Relaxed structures from a DFT study of gaseous LaH3; name: lanthanum trihydride

They can include metastable forms and fragments. An ion may have rearranged or come apart. Learned potentials proposed many of the starting structures.

The neutral form of LaH3 (3 H and 1 La atoms, singlet), relaxed in ωB97X-D3(BJ):
4
pbc="F F F"
La -0.211 0.365 0.043
H -0.44 -0.184 -2
H 1.8 0.814 0.572
H -1.15 -0.995 1.385

The cation of LaH3 (3 H and 1 La atoms, charge +1, doublet), relaxed in ωB97X-D3(BJ):
4
pbc="F F F"
La 0.705 -0.47 -0.961
H -1.077 0.06 -1.806
H 0.328 0.556 1.315
H 0.044 -0.146 1.452

The anion of LaH3 (3 H and 1 La atoms, charge -1, doublet), relaxed in ωB97X-D3(BJ):
4
pbc="F F F"
La -0.253 0.479 0.065
H -0.439 -0.163 -2.046
H 1.885 0.707 0.59
H -1.193 -1.023 1.391
